Relaxed structures from a DFT study of these cases:
- the reaction O-H* + Ru(EtCp)(dmpd) → O-Ru(dmpd)* + EtCpH (Ru(EtCp)(dmpd) = (2,4-dimethylpentadienyl)(ethylcyclopentadienyl)ruthenium) on methylated amorphous SiO2 (a model of SiOCH), with 2.8 Si-CH3 and 1.4 OH per nm²
- the reaction O-H* + Ru(EtCp)(dmpd) → O-Ru(EtCp)* + Hdmpd (Ru(EtCp)(dmpd) = (2,4-dimethylpentadienyl)(ethylcyclopentadienyl)ruthenium) on methylated amorphous SiO2 (a model of SiOCH), with 2.8 Si-CH3 and 1.4 OH per nm²
- (2,4-dimethylpentadienyl)(ethylcyclopentadienyl)ruthenium adsorbed on methylated amorphous SiO2 (a model of SiOCH), with 2.8 Si-CH3 and 1.4 OH per nm²

They can include metastable forms and reference structures, such as a clean host or a free molecule. Learned potentials proposed many of the starting structures, and made any amorphous part.

A slab (C11H28O56RuSi29), relaxed in r2SCAN+rVV10 with the first 34 atoms held:
125
Lattice="12.0481 0 0 -0.1842 12.0409 0 0 0 32.5" pbc="T T F"
H 6.495 8.504 6
H 1.397 2.37 6.221
H 5.891 4.253 6.189
H 11.44 11.547 6.236
O 0.269 11.591 6.618
O 0.771 2.226 6.933
O 8.161 3.645 7.092
H 10.633 4.226 7.212
Si 6.606 3.958 7.436
Si 6.571 8.685 7.449
Si 0.771 0.764 7.654
O 7.192 10.182 7.744
H 2.94 4.14 7.884
Si 9.444 3.98 8.027
O 5.941 2.668 8.148
O 7.549 7.546 8.092
O 5.076 8.57 8.086
O 2.237 0.405 8.21
O 6.488 5.182 8.481
O 9.145 0.083 8.704
O 11.695 0.874 8.784
O 9.067 5.368 8.81
O 3.884 10.753 8.875
O 9.703 2.679 8.951
Si 7.654 6.183 8.968
Si 7.948 10.878 9.001
Si 3.326 0.06 9.347
Si 10.2 1.178 9.301
Si 4.285 9.267 9.312
O 8.806 9.659 9.647
O 2.968 8.441 9.835
O 6.863 11.426 10.101
O 5.329 9.28 10.562
O 2.308 11.819 10.685
Si 3.018 4.301 9.332
O 3.014 5.896 9.465
O 4.472 1.165 9.662
Si 5.369 2.514 9.672
O 4.387 3.747 9.989
O 1.807 3.612 10.166
O 7.298 6.468 10.512
Si 2.85 7.023 10.58
O 6.532 2.623 10.82
O 10.319 1.083 10.903
Si 9.202 9.479 11.213
O 1.41 6.79 11.293
O 11.726 3.251 11.536
O 10.679 10.028 11.474
O 4.136 7.029 11.582
Si 1.293 3.319 11.675
O 9.018 7.964 11.719
Si 7.095 11.465 11.713
Si 10.464 2.326 11.931
O 9.04 3.154 11.865
Si 7.671 7.089 11.948
Si 4.97 8.398 11.915
Si 7.582 2.41 12.045
Si 1.999 0.302 12.127
O 7.932 0.843 12.069
O 8.173 10.345 12.096
O 1.979 1.938 12.223
O 0.304 11.857 12.313
O 6.408 7.964 12.518
O 1.659 4.578 12.667
O 5.861 11.261 12.739
Si 1.138 6.132 12.756
Si 11.431 10.625 12.774
O 3.973 9.242 12.864
O 7.985 5.946 13.02
O 11.668 6.158 13.338
O 0.307 9.387 13.253
O 2.73 11.614 13.253
O 10.754 1.824 13.421
O 7.09 2.751 13.554
H 9.248 3.884 13.78
O 1.907 7.175 13.755
Si 3.349 10.275 13.945
O 10.398 11.244 13.869
Si 1.121 8.502 14.337
Si 5.971 11.237 14.401
Si 10.357 0.701 14.527
O 9.177 4.299 14.649
Si 8.477 5.774 14.565
H 7.07 9.101 14.692
H 8.276 10.381 14.736
O 6.239 0.715 14.93
O 8.798 1.004 14.86
Si 7.401 1.85 14.921
Si 11.255 6.533 14.909
O 9.663 6.846 14.926
O 2.266 9.501 14.884
O 4.525 10.721 14.936
C 7.269 10.113 15.046
H 3.314 0.955 15.253
H 2.269 3.441 15.331
H 6.222 5.403 15.429
O 0.011 7.908 15.352
H 6.74 7.075 15.65
H 11.524 4.212 15.734
C 7.065 6.034 15.709
O 11.278 0.84 15.824
C 2.907 1.442 16.125
C 11.811 5.212 16.059
H 0.852 5.265 16.13
H 7.225 10.112 16.139
C 2.355 2.764 16.168
C 7.227 2.752 16.509
H 6.278 3.286 16.561
Ru 0.879 1.372 16.668
H 8.044 3.441 16.701
H 7.328 5.827 16.747
H 2.928 10.841 17.033
H 11.409 5.379 17.061
H 7.219 1.993 17.296
C 2.801 0.861 17.433
H 5.167 11.925 17.382
C 1.915 3.003 17.513
C 3.085 11.55 17.847
H 1.417 3.89 17.871
C 4.569 11.579 18.226
C 2.199 1.839 18.281
H 4.916 10.583 18.508
H 2.486 11.207 18.696
H 4.931 0.213 19.066
H 1.935 1.686 19.317

A slab (C11H30O56RuSi29), relaxed in r2SCAN+rVV10 with the first 34 atoms held:
127
Lattice="12.0481 0 0 -0.1842 12.0409 0 0 0 32.5" pbc="T T F"
H 6.495 8.504 6
H 1.397 2.37 6.221
H 5.891 4.253 6.189
H 11.44 11.547 6.236
O 0.269 11.59 6.618
O 0.771 2.226 6.933
O 8.161 3.645 7.092
H 10.634 4.226 7.212
Si 6.606 3.958 7.436
Si 6.571 8.685 7.449
Si 0.771 0.764 7.654
O 7.192 10.182 7.744
H 2.94 4.14 7.884
Si 9.444 3.98 8.027
O 5.941 2.668 8.148
O 7.549 7.546 8.092
O 5.076 8.57 8.086
O 2.237 0.405 8.21
O 6.488 5.182 8.481
O 9.145 0.083 8.704
O 11.695 0.874 8.784
O 9.067 5.368 8.81
O 3.884 10.753 8.875
O 9.703 2.679 8.951
Si 7.654 6.183 8.968
Si 7.948 10.878 9
Si 3.326 0.06 9.346
Si 10.2 1.178 9.301
Si 4.285 9.267 9.312
O 8.806 9.659 9.647
O 2.968 8.441 9.835
O 6.863 11.426 10.101
O 5.329 9.28 10.562
O 2.308 11.819 10.685
Si 3.016 4.299 9.331
O 3.013 5.894 9.468
O 4.473 1.163 9.66
Si 5.365 2.513 9.669
O 4.385 3.746 9.99
O 1.803 3.602 10.151
O 7.31 6.459 10.518
Si 2.847 7.024 10.58
O 6.534 2.617 10.809
O 10.321 1.087 10.903
Si 9.205 9.482 11.212
O 1.403 6.794 11.285
O 11.726 3.26 11.534
O 10.681 10.032 11.475
O 4.133 7.032 11.584
Si 1.297 3.317 11.666
O 9.022 7.967 11.72
Si 7.094 11.466 11.714
Si 10.462 2.338 11.922
O 9.035 3.161 11.853
Si 4.968 8.4 11.918
Si 7.581 2.411 12.032
Si 7.678 7.09 11.953
Si 2.006 0.297 12.133
O 7.934 0.844 12.078
O 8.172 10.345 12.095
O 1.97 1.933 12.211
O 0.313 11.842 12.332
O 6.408 7.958 12.517
O 1.677 4.58 12.644
Si 1.149 6.127 12.749
O 5.859 11.262 12.735
Si 11.42 10.624 12.785
O 3.977 9.247 12.869
O 8.012 5.964 13.041
O 0.254 9.372 13.302
O 2.74 11.617 13.257
O 10.735 1.843 13.417
O 11.688 6.129 13.356
O 7.078 2.763 13.535
O 1.915 7.182 13.737
H 9.236 3.869 13.8
O 10.37 11.268 13.854
Si 3.351 10.281 13.956
Si 1.124 8.492 14.348
Si 5.962 11.241 14.398
Si 10.345 0.72 14.52
Si 8.497 5.776 14.584
O 9.148 4.277 14.672
H 7.104 9.123 14.659
H 8.287 10.421 14.751
O 6.227 0.721 14.918
O 8.784 1.049 14.909
Si 7.363 1.873 14.907
Si 11.304 6.485 14.937
O 2.263 9.501 14.881
O 4.534 10.707 14.947
O 9.711 6.803 14.974
C 7.279 10.131 15.038
H 6.219 5.492 15.438
O 0.057 7.857 15.389
C 7.091 6.078 15.729
H 6.815 7.133 15.686
O 11.226 0.854 15.839
H 11.408 4.177 15.812
H 0.896 5.038 16.01
C 11.857 5.138 16.063
H 7.209 10.105 16.128
C 7.137 2.798 16.476
H 6.196 3.35 16.473
H 7.951 3.482 16.693
H 7.342 5.843 16.764
H 11.606 5.39 17.097
H 7.082 2.054 17.275
Ru 10.242 1.099 17.52
H 8.409 10.249 18.243
H 10.75 10.64 18.217
H 11.888 3.07 18.303
H 9.801 4.348 18.323
C 10.67 11.599 18.726
C 11.425 2.203 18.774
H 7.25 11.477 18.791
C 8.201 10.992 19.015
C 9.335 11.973 19.117
C 10.057 2.401 19.187
H 8.36 3.747 19.162
C 9.45 3.776 19.185
H 11.534 11.825 19.343
C 9.215 1.285 19.44
H 0.077 1.625 19.37
H 8.164 1.511 19.595
H 8.091 10.45 19.96
H 9.762 4.322 20.08

A slab (C11H30O56RuSi29), relaxed in r2SCAN+rVV10 with the first 34 atoms held:
127
Lattice="12.0481 0 0 -0.1842 12.0409 0 0 0 32.5" pbc="T T F"
H 6.495 8.504 6
H 1.397 2.37 6.221
H 5.891 4.253 6.189
H 11.44 11.547 6.236
O 0.269 11.59 6.618
O 0.771 2.226 6.933
O 8.161 3.645 7.092
H 10.634 4.226 7.212
Si 6.606 3.958 7.436
Si 6.571 8.685 7.449
Si 0.771 0.764 7.654
O 7.192 10.182 7.744
H 2.94 4.14 7.884
Si 9.444 3.98 8.027
O 5.941 2.668 8.148
O 7.549 7.546 8.092
O 5.076 8.57 8.086
O 2.237 0.405 8.21
O 6.488 5.182 8.481
O 9.145 0.083 8.704
O 11.695 0.874 8.784
O 9.067 5.368 8.81
O 3.884 10.753 8.875
O 9.703 2.679 8.951
Si 7.654 6.183 8.968
Si 7.948 10.878 9
Si 3.326 0.06 9.346
Si 10.2 1.178 9.301
Si 4.285 9.267 9.312
O 8.806 9.659 9.647
O 2.968 8.441 9.835
O 6.863 11.426 10.101
O 5.329 9.28 10.562
O 2.308 11.819 10.685
Si 3.019 4.299 9.331
O 3.019 5.894 9.467
O 4.472 1.163 9.658
Si 5.366 2.511 9.67
O 4.387 3.744 9.991
O 1.803 3.606 10.152
O 7.308 6.457 10.517
Si 2.846 7.024 10.579
O 6.528 2.6 10.818
O 10.329 1.092 10.903
Si 9.201 9.48 11.213
O 1.399 6.791 11.279
O 11.728 3.265 11.542
O 10.673 10.04 11.481
O 4.128 7.034 11.587
Si 1.3 3.322 11.668
O 9.023 7.964 11.716
Si 7.097 11.469 11.713
O 9.028 3.171 11.823
Si 10.454 2.352 11.913
Si 7.679 7.086 11.95
Si 4.968 8.399 11.918
Si 7.59 2.403 12.031
Si 2.004 0.3 12.132
O 7.958 0.837 12.082
O 8.159 10.334 12.095
O 1.973 1.936 12.21
O 0.308 11.854 12.337
O 6.408 7.953 12.513
O 1.684 4.585 12.644
Si 1.149 6.132 12.748
O 5.856 11.288 12.733
Si 11.41 10.639 12.79
O 3.988 9.253 12.873
O 8.013 5.96 13.037
O 0.24 9.39 13.32
O 2.738 11.618 13.254
O 10.686 1.872 13.422
O 11.691 6.125 13.36
O 7.106 2.743 13.541
O 1.913 7.198 13.725
O 10.35 11.295 13.843
H 9.245 3.883 13.853
Si 3.354 10.286 13.956
Si 1.12 8.5 14.35
Si 5.968 11.242 14.394
Si 10.357 0.741 14.531
H 7.159 9.14 14.486
Si 8.485 5.803 14.59
O 9.107 4.294 14.715
H 8.289 10.444 14.818
O 6.263 0.709 14.943
Si 7.368 1.891 14.941
Si 11.3 6.488 14.938
O 2.265 9.506 14.879
O 4.535 10.723 14.945
O 8.81 1.077 15.031
O 9.71 6.823 14.954
C 7.273 10.097 14.995
H 6.178 5.638 15.407
O 0.063 7.854 15.391
C 7.08 6.166 15.717
H 6.869 7.237 15.681
O 11.241 0.862 15.846
H 11.406 4.172 15.793
H 0.862 5.066 16.089
C 11.819 5.139 16.077
H 7.132 9.931 16.066
H 6.18 3.53 16.29
C 7.047 2.886 16.448
H 7.894 3.496 16.749
H 7.3 5.907 16.753
H 11.495 5.373 17.093
H 6.802 2.198 17.256
Ru 9.973 0.932 17.369
H 6.663 11.673 17.482
H 8.906 10.426 17.565
C 9.32 11.175 18.242
C 6.886 11.881 18.531
H 0.262 1.488 18.588
C 8.54 0.08 18.742
H 6.461 0.688 18.844
H 11.341 3.658 18.813
C 11.389 0.978 18.862
H 10.107 10.77 18.87
H 9.609 3.888 19.126
H 6.569 11.007 19.105
C 10.295 1.837 19.222
C 8.959 1.325 19.267
H 11.556 0.029 19.361
C 10.494 3.314 19.407
H 8.174 2.052 19.456
H 10.723 3.531 20.455

A slab (C18H40O56RuSi29), relaxed in r2SCAN+rVV10 with the first 34 atoms held:
144
Lattice="12.0481 0 0 -0.1842 12.0409 0 0 0 32.5" pbc="T T F"
H 6.495 8.504 6
H 1.397 2.37 6.221
H 5.891 4.253 6.189
H 11.44 11.547 6.236
O 0.269 11.59 6.618
O 0.771 2.226 6.933
O 8.161 3.645 7.092
H 10.634 4.226 7.212
Si 6.606 3.958 7.436
Si 6.571 8.685 7.449
Si 0.771 0.764 7.654
O 7.192 10.182 7.744
H 2.94 4.14 7.884
Si 9.444 3.98 8.027
O 5.941 2.668 8.148
O 7.549 7.546 8.092
O 5.076 8.57 8.086
O 2.237 0.405 8.21
O 6.488 5.182 8.481
O 9.145 0.083 8.704
O 11.695 0.874 8.784
O 9.067 5.368 8.81
O 3.884 10.753 8.875
O 9.703 2.679 8.951
Si 7.654 6.183 8.968
Si 7.948 10.878 9
Si 3.326 0.06 9.346
Si 10.2 1.178 9.301
Si 4.285 9.267 9.312
O 8.806 9.659 9.647
O 2.968 8.441 9.835
O 6.863 11.426 10.101
O 5.329 9.28 10.562
O 2.308 11.819 10.685
Si 3.002 4.3 9.331
O 2.997 5.895 9.468
O 4.475 1.164 9.665
Si 5.363 2.521 9.669
O 4.37 3.744 9.989
O 1.785 3.608 10.152
O 7.299 6.478 10.51
Si 2.846 7.024 10.583
O 6.538 2.661 10.801
O 10.322 1.084 10.907
Si 9.205 9.49 11.216
O 1.408 6.797 11.303
O 10.682 10.04 11.489
O 11.732 3.233 11.576
O 4.138 7.027 11.577
Si 1.302 3.309 11.673
O 9.014 7.977 11.725
Si 7.091 11.471 11.712
O 9.05 3.146 11.904
Si 7.665 7.103 11.946
Si 4.965 8.4 11.914
O 7.914 0.862 12.029
Si 10.471 2.305 11.961
Si 7.571 2.426 12.031
Si 2.019 0.298 12.134
O 8.186 10.368 12.099
O 2.003 1.932 12.201
O 0.32 11.856 12.333
O 6.405 7.977 12.521
O 1.68 4.572 12.65
O 5.867 11.262 12.745
Si 1.147 6.116 12.76
O 3.96 9.245 12.849
Si 11.453 10.617 12.786
O 7.968 5.952 13.012
O 0.327 9.37 13.244
O 2.74 11.609 13.266
O 11.682 6.128 13.356
O 10.766 1.786 13.452
O 7.037 2.76 13.529
H 9.224 3.906 13.725
O 1.919 7.148 13.764
O 10.453 11.228 13.923
Si 3.355 10.267 13.954
Si 1.136 8.482 14.332
Si 5.963 11.244 14.409
Si 10.276 0.675 14.536
O 9.168 4.299 14.608
Si 8.474 5.778 14.55
O 8.69 0.921 14.704
H 4.124 3.664 14.678
H 8.274 10.35 14.696
H 7.024 9.116 14.787
O 6.164 0.732 14.927
H 1.342 1.22 14.877
Si 7.352 1.836 14.875
Si 11.249 6.535 14.913
O 9.657 6.856 14.901
O 2.283 9.468 14.881
O 4.544 10.669 14.942
H 1.021 2.982 15.084
C 7.276 10.14 15.067
O 0.016 7.905 15.346
C 1.567 2.114 15.445
H 6.22 5.41 15.425
H 2.8 4.488 15.487
C 3.551 3.707 15.612
C 7.074 6.024 15.715
H 6.759 7.069 15.688
H 1.267 11.695 15.801
C 2.908 2.371 15.857
H 11.304 4.267 15.855
O 10.878 0.879 16.004
C 11.719 5.237 16.12
H 11.811 1.059 16.238
H 0.757 5.147 16.191
H 7.284 10.204 16.158
H 4.227 3.999 16.416
C 7.335 2.723 16.483
C 3.648 1.388 16.574
H 8.248 3.289 16.647
H 6.481 3.393 16.578
H 7.347 5.784 16.743
C 1.623 11.774 16.819
H 4.632 1.684 16.922
C 3.135 0.171 17.11
H 11.351 5.516 17.111
H 7.253 1.96 17.262
H 1.257 10.967 17.449
Ru 1.747 1.743 17.587
H 4.383 10.712 17.587
H 11.245 3.177 17.868
C 3.8 11.477 18.108
C 0.02 2.821 18.465
H 4.587 3.419 18.534
H 1.426 4.559 18.507
H 4.675 0.101 18.63
C 1.211 3.54 18.789
H 3.177 10.969 18.846
H 11.415 0.748 18.953
C 0.109 1.527 19.041
H 3.767 4.861 19.13
C 4.263 3.939 19.437
C 2.051 2.687 19.577
C 1.362 1.44 19.722
H 5.148 4.213 20.012
H 1.729 0.586 20.272
C 3.336 3.05 20.255
H 3.855 2.128 20.531
H 3.093 3.553 21.199
